Relaxed structures: P63/mmc AuSn(0001) on Fdd2 Au2O3(010)

5 cells of AuSn(0001) on 4 of Au2O3(010), with [1-100] along [001]; the film is strained by +2.5% and −2.7% in the plane and +0.5% along its normal. The learned potential PET-MAD placed the film on the substrate, for up to three pairs of terminations. DFT then relaxed up to 6 Å on each side of the interface, with the rest of the substrate held and the rest of the film rigid, and the same atoms of each slab alone.

The interface (81 Au, 84 O and 25 Sn atoms), relaxed in r2SCAN+rVV10:
190
Lattice="7.6936 0 0 -3.8468 10.5419 0 0 0 50.4" pbc="T T F"
O -0.831 2.662 7.438
O 3.016 2.662 7.438
O -2.754 7.933 7.438
O 1.093 7.933 7.438
Au 0.563 1.391 7.952
Au 4.41 1.391 7.952
Au -1.361 6.662 7.952
Au 2.486 6.662 7.952
O -0.004 5.267 8.218
O 3.843 5.267 8.218
O -1.927 10.538 8.218
O 1.919 10.538 8.218
Au -1.159 3.848 8.957
Au 2.688 3.848 8.957
Au -3.083 9.119 8.957
Au 0.764 9.119 8.957
O 1.327 2.453 9.579
O 5.174 2.453 9.579
O -0.597 7.724 9.579
O 3.25 7.724 9.579
O -1.467 5.088 10.593
O 2.38 5.088 10.593
O -3.391 10.359 10.593
O 0.456 10.359 10.593
Au 1.875 1.235 11.076
Au 5.722 1.235 11.076
Au -0.048 6.506 11.076
Au 3.799 6.506 11.076
O -0.716 2.629 11.665
O 3.131 2.629 11.665
O -2.639 7.9 11.665
O 1.208 7.9 11.665
Au 1.897 4.037 12.237
Au 5.744 4.037 12.237
Au -0.026 9.308 12.237
Au 3.821 9.308 12.237
O 2.405 0.192 12.713
O 6.252 0.192 12.713
O 0.482 5.463 12.713
O 4.329 5.463 12.713
O 1.444 2.827 13.812
O 5.29 2.827 13.812
O -0.48 8.098 13.812
O 3.367 8.098 13.812
Au 2.864 1.401 14.282
Au 6.711 1.401 14.282
Au 0.94 6.672 14.282
Au 4.787 6.672 14.282
O 0.26 0 14.87
O 4.107 0 14.87
O -1.663 5.271 14.87
O 2.184 5.271 14.87
Au 0.94 3.87 15.458
Au 4.787 3.87 15.458
Au -0.983 9.141 15.458
Au 2.864 9.141 15.458
O -0.48 2.444 15.928
O 3.367 2.444 15.928
O -2.403 7.715 15.928
O 1.444 7.715 15.928
O 0.482 5.079 17.027
O 4.329 5.079 17.027
O -1.442 10.35 17.027
O 2.405 10.35 17.027
Au -0.021 1.234 17.498
Au 3.825 1.234 17.498
Au -1.945 6.505 17.498
Au 1.902 6.505 17.498
O 1.222 2.635 18.086
O 5.069 2.635 18.086
O -0.701 7.907 18.086
O 3.146 7.907 18.086
Au -0.022 4.037 18.673
Au 3.825 4.037 18.673
Au -1.945 9.307 18.673
Au 1.902 9.307 18.673
O 0.482 0.192 19.144
O 4.329 0.192 19.144
O -1.442 5.463 19.144
O 2.405 5.463 19.144
O -0.48 2.827 20.243
O 3.367 2.827 20.243
O -2.403 8.098 20.243
O 1.444 8.098 20.243
Au 0.94 1.401 20.713
Au 4.787 1.401 20.713
Au -0.983 6.672 20.713
Au 2.864 6.672 20.713
O 2.184 0 21.301
O 6.031 0 21.301
O 0.26 5.271 21.301
O 4.107 5.271 21.301
Au -0.983 3.87 21.889
Au 2.864 3.87 21.889
Au -2.907 9.141 21.889
Au 0.94 9.141 21.889
O 1.444 2.444 22.359
O 5.29 2.444 22.359
O -0.48 7.715 22.359
O 3.367 7.715 22.359
O -1.442 5.079 23.458
O 2.405 5.079 23.458
O -3.365 10.35 23.458
O 0.482 10.35 23.458
Au 1.901 1.223 23.933
Au 5.742 1.228 23.894
Au -0.037 6.504 23.926
Au 3.829 6.491 23.928
O -0.724 2.631 24.477
O 3.131 2.633 24.505
O -2.619 7.896 24.484
O 1.194 7.9 24.517
Au 1.868 4.001 25.092
Au 5.748 4.018 25.093
Au -0.021 9.296 25.127
Au 3.819 9.277 25.052
O 6.254 0.163 25.508
O 2.417 0.195 25.62
O 0.432 5.433 25.569
O 4.367 5.497 25.621
O 1.328 2.713 26.516
O 3.265 8.038 26.485
O 5.266 2.829 26.617
O -0.463 8.174 26.708
Au 6.46 1.291 27.141
Au 2.77 1.489 27.156
Au 0.675 6.583 27.212
Au 4.701 6.833 27.157
O 3.746 10.404 27.997
O 1.594 5 28.08
O -1.785 5.588 28.217
O 4.022 0.256 28.327
Au 4.545 4.109 28.392
Au 2.399 8.919 28.386
Au 0.169 3.595 28.553
O 3.179 2.65 28.741
Au -1.24 9.35 28.684
O -2.685 7.914 28.846
O 0.971 7.553 28.93
O 6.534 2.082 28.997
Sn 0.752 0.598 29.784
Sn 4.626 1.475 29.933
Sn 2.449 4.691 29.946
Sn -1.971 6.466 30.198
Sn 1.483 8.404 30.797
Au -0.102 4.615 31.154
Au 6.454 0.254 31.689
Au 2.684 2.38 31.693
Au 3.288 6.577 31.671
Au -1.075 8.68 31.689
Sn 0.119 2.437 32.998
Sn 4.067 4.353 33.222
Sn 4.129 8.747 33.168
Sn 3.951 0.204 33.284
Sn 0.241 6.333 33.267
Au 6.532 0.257 34.507
Au 2.556 2.331 34.528
Au -1.224 4.337 34.503
Au 2.709 6.516 34.5
Au -1.135 8.53 34.529
Sn 1.294 0.222 35.932
Sn 5.141 2.33 35.932
Sn 1.294 4.439 35.932
Sn 5.141 6.547 35.932
Sn 1.294 8.655 35.932
Au 6.477 0.221 37.335
Au 2.63 2.33 37.335
Au -1.217 4.438 37.335
Au 2.63 6.547 37.335
Au -1.217 8.655 37.335
Sn 3.961 0.223 38.778
Sn 0.114 2.331 38.778
Sn 3.961 4.44 38.778
Sn 0.114 6.548 38.778
Sn 3.961 8.656 38.778
Au 6.458 0.226 40.139
Au 2.611 2.335 40.139
Au -1.236 4.443 40.139
Au 2.611 6.551 40.139
Au -1.236 8.66 40.139
Sn 1.302 0.218 41.781
Sn 5.149 2.326 41.781
Sn 1.302 4.435 41.781
Sn 5.149 6.543 41.781
Sn 1.302 8.651 41.781
Au 6.498 0.215 42.953
Au 2.651 2.323 42.953
Au -1.196 4.432 42.953
Au 2.651 6.54 42.953
Au -1.196 8.649 42.953

The strained slab of P63/mmc AuSn(0001) alone (25 Au and 25 Sn atoms), relaxed in r2SCAN+rVV10:
50
Lattice="7.6936 0 0 -3.8468 10.5419 0 0 0 25.6" pbc="T T F"
Sn 1.297 0.059 6.523
Sn 5.144 2.166 6.523
Sn 1.297 4.275 6.523
Sn 5.144 6.384 6.523
Sn 1.298 8.492 6.523
Au 6.478 0.055 7.789
Au 2.63 2.164 7.789
Au -1.217 4.272 7.789
Au 2.63 6.38 7.789
Au -1.216 8.489 7.789
Sn 3.981 0.053 9.203
Sn 0.134 2.161 9.203
Sn 3.981 4.27 9.203
Sn 0.134 6.378 9.203
Sn 3.981 8.486 9.202
Au 6.475 0.083 10.644
Au 2.628 2.191 10.644
Au -1.219 4.3 10.644
Au 2.628 6.408 10.644
Au -1.219 8.517 10.644
Sn 1.297 0.121 12.037
Sn 5.144 2.229 12.037
Sn 1.297 4.338 12.037
Sn 5.144 6.446 12.037
Sn 1.297 8.555 12.037
Au 6.48 0.121 13.44
Au 2.633 2.229 13.44
Au -1.214 4.337 13.44
Au 2.633 6.446 13.44
Au -1.214 8.554 13.44
Sn 3.964 0.122 14.883
Sn 0.117 2.231 14.883
Sn 3.964 4.339 14.883
Sn 0.117 6.447 14.883
Sn 3.964 8.556 14.883
Au 6.461 0.126 16.244
Au 2.615 2.234 16.244
Au -1.232 4.342 16.244
Au 2.615 6.451 16.244
Au -1.232 8.559 16.244
Sn 1.305 0.117 17.886
Sn 5.152 2.225 17.886
Sn 1.305 4.334 17.886
Sn 5.152 6.442 17.886
Sn 1.305 8.551 17.886
Au 6.501 0.114 19.058
Au 2.654 2.223 19.058
Au -1.193 4.331 19.058
Au 2.654 6.439 19.058
Au -1.193 8.548 19.058

The interface (81 Au, 84 O and 25 Sn atoms), relaxed in r2SCAN+rVV10:
190
Lattice="7.6936 0 0 -3.8468 10.5419 0 0 0 50.4" pbc="T T F"
O -0.831 2.662 7.656
O 3.016 2.662 7.656
O -2.754 7.933 7.656
O 1.093 7.933 7.656
Au 0.563 1.391 8.17
Au 4.41 1.391 8.17
Au -1.361 6.662 8.17
Au 2.486 6.662 8.17
O -0.004 5.267 8.437
O 3.843 5.267 8.437
O -1.927 10.538 8.437
O 1.919 10.538 8.437
Au -1.159 3.848 9.175
Au 2.688 3.848 9.175
Au -3.083 9.119 9.175
Au 0.764 9.119 9.175
O 1.327 2.453 9.797
O 5.174 2.453 9.797
O -0.597 7.724 9.797
O 3.25 7.724 9.797
O -1.467 5.088 10.811
O 2.38 5.088 10.811
O -3.391 10.359 10.811
O 0.456 10.359 10.811
Au 1.875 1.235 11.295
Au 5.722 1.235 11.295
Au -0.048 6.506 11.295
Au 3.799 6.506 11.295
O -0.716 2.629 11.883
O 3.131 2.629 11.883
O -2.639 7.9 11.883
O 1.208 7.9 11.883
Au 1.897 4.037 12.455
Au 5.744 4.037 12.455
Au -0.026 9.308 12.455
Au 3.821 9.308 12.455
O 2.405 0.192 12.931
O 6.252 0.192 12.931
O 0.482 5.463 12.931
O 4.329 5.463 12.931
O 1.444 2.827 14.03
O 5.29 2.827 14.03
O -0.48 8.098 14.03
O 3.367 8.098 14.03
Au 2.864 1.401 14.501
Au 6.711 1.401 14.501
Au 0.94 6.672 14.501
Au 4.787 6.672 14.501
O 0.26 0 15.088
O 4.107 0 15.088
O -1.663 5.271 15.088
O 2.184 5.271 15.088
Au 0.94 3.87 15.676
Au 4.787 3.87 15.676
Au -0.983 9.141 15.676
Au 2.864 9.141 15.676
O -0.48 2.444 16.147
O 3.367 2.444 16.147
O -2.403 7.715 16.147
O 1.444 7.715 16.147
O 0.482 5.079 17.245
O 4.329 5.079 17.245
O -1.442 10.35 17.245
O 2.405 10.35 17.245
Au -0.021 1.234 17.716
Au 3.825 1.234 17.716
Au -1.945 6.505 17.716
Au 1.902 6.505 17.716
O 1.222 2.635 18.304
O 5.069 2.635 18.304
O -0.701 7.907 18.304
O 3.146 7.907 18.304
Au -0.022 4.037 18.891
Au 3.825 4.037 18.891
Au -1.945 9.307 18.891
Au 1.902 9.307 18.891
O 0.482 0.192 19.362
O 4.329 0.192 19.362
O -1.442 5.463 19.362
O 2.405 5.463 19.362
O -0.48 2.827 20.461
O 3.367 2.827 20.461
O -2.403 8.098 20.461
O 1.444 8.098 20.461
Au 0.94 1.401 20.932
Au 4.787 1.401 20.932
Au -0.983 6.672 20.932
Au 2.864 6.672 20.932
O 2.184 0 21.519
O 6.031 0 21.519
O 0.26 5.271 21.519
O 4.107 5.271 21.519
Au -0.983 3.87 22.107
Au 2.864 3.87 22.107
Au -2.907 9.141 22.107
Au 0.94 9.141 22.107
O 1.444 2.444 22.577
O 5.29 2.444 22.577
O -0.48 7.715 22.577
O 3.367 7.715 22.577
O -1.442 5.079 23.676
O 2.405 5.079 23.676
O -3.365 10.35 23.676
O 0.482 10.35 23.676
Au 1.896 1.232 24.147
Au 5.755 1.228 24.119
Au 3.812 6.499 24.146
Au -0.037 6.507 24.152
O -0.719 2.64 24.696
O 3.116 2.645 24.716
O -2.634 7.891 24.733
O 1.204 7.906 24.733
Au 1.862 4.011 25.323
Au 5.723 4.015 25.291
Au -0.011 9.316 25.32
Au 3.835 9.296 25.315
O 2.421 0.21 25.82
O 6.293 0.189 25.758
O 0.435 5.455 25.811
O 4.309 5.463 25.803
O 1.327 2.737 26.774
O 5.201 2.775 26.763
O 3.342 8.127 26.853
O -0.465 8.178 26.871
Au 4.756 6.75 27.336
Au 6.508 1.366 27.363
Au 2.738 1.469 27.387
Au 0.758 6.647 27.418
O -1.769 5.33 28.108
O 1.712 5.106 28.231
O 0.045 0.059 28.276
O 4.058 0.22 28.349
Au 4.482 3.996 28.518
Au 2.602 9.127 28.728
Au -1.087 9.252 28.709
Au 0.338 3.698 28.772
O -2.375 7.756 28.947
O 3.143 2.546 29.045
O 1.165 7.724 29.057
O 6.481 2.273 29.169
Sn 4.637 1.363 30.05
Au 2.867 5.351 30.075
Au 0.298 1 30.343
Au -1.154 5.479 30.311
Au 4.184 7.663 30.762
Sn 1.044 7.143 31.074
Sn -1.911 9.736 31.181
Au 2.109 9.739 31.385
Sn 1.382 3.268 31.47
Sn 4.55 5.035 32.11
Au 3.89 2.367 32.544
Au -0.234 5.163 32.903
Au -0.219 1.265 32.991
Au -0.121 9.777 33.072
Au 3.468 7.358 33.216
Sn 5.984 3.152 34.443
Sn -1.567 7.462 34.409
Sn 2.28 9.61 34.393
Sn 2.237 1.183 34.485
Sn 2.146 5.233 34.544
Au -0.29 1.101 35.851
Au 3.557 3.21 35.851
Au -0.29 5.318 35.851
Au 3.557 7.427 35.851
Au -0.29 9.535 35.851
Sn 4.892 1.102 37.254
Sn 1.045 3.211 37.254
Sn 4.892 5.319 37.254
Sn 1.045 7.427 37.254
Sn -2.802 9.536 37.254
Au -0.298 1.101 38.661
Au 3.549 3.21 38.661
Au -0.297 5.318 38.661
Au 3.549 7.426 38.661
Au -0.297 9.535 38.661
Sn 2.222 1.101 40.096
Sn 6.069 3.209 40.096
Sn 2.222 5.317 40.096
Sn -1.625 7.426 40.096
Sn 2.222 9.534 40.096
Au -0.268 1.1 41.545
Au 3.579 3.209 41.545
Au -0.268 5.317 41.545
Au 3.579 7.425 41.545
Au -0.268 9.534 41.545
Sn 4.917 1.099 42.745
Sn 1.07 3.208 42.745
Sn 4.917 5.316 42.745
Sn 1.07 7.425 42.745
Sn -2.777 9.533 42.745

The strained slab of P63/mmc AuSn(0001) alone (25 Au and 25 Sn atoms), relaxed in r2SCAN+rVV10:
50
Lattice="7.6936 0 0 -3.8468 10.5419 0 0 0 25.6" pbc="T T F"
Sn 2.577 10.288 6.827
Sn 2.603 4.929 6.895
Au 4.931 6.412 6.977
Au 2.27 7.618 6.992
Sn 2.28 1.012 7.201
Sn 5.937 3.874 7.258
Sn -0.332 7.548 7.433
Au -2.732 9.161 7.736
Au 0.873 3.196 8.018
Au 4.873 1.48 8.13
Au -0.153 0.879 9.17
Au 3.592 3.684 9.174
Au -0.359 5.405 9.201
Au -0.242 9.72 9.161
Au 3.645 7.269 9.328
Sn 6.025 3.232 10.629
Sn -1.575 7.531 10.595
Sn 2.182 9.563 10.585
Sn 2.202 1.199 10.708
Sn 2.109 5.394 10.682
Au -0.332 1.154 12.033
Au 3.515 3.263 12.033
Au -0.332 5.371 12.033
Au 3.515 7.479 12.033
Au -0.332 9.588 12.033
Sn 4.85 1.155 13.436
Sn 1.003 3.263 13.436
Sn 4.85 5.372 13.436
Sn 1.003 7.48 13.436
Sn -2.844 9.589 13.436
Au -0.34 1.154 14.843
Au 3.507 3.263 14.843
Au -0.34 5.371 14.843
Au 3.507 7.479 14.843
Au -0.34 9.588 14.843
Sn 2.18 1.153 16.278
Sn 6.027 3.262 16.278
Sn 2.18 5.37 16.278
Sn -1.667 7.479 16.278
Sn 2.18 9.587 16.278
Au -0.31 1.153 17.727
Au 3.537 3.261 17.727
Au -0.31 5.37 17.727
Au 3.537 7.478 17.727
Au -0.31 9.587 17.727
Sn 4.875 1.152 18.927
Sn 1.028 3.261 18.927
Sn 4.875 5.369 18.927
Sn 1.028 7.478 18.927
Sn -2.819 9.586 18.927
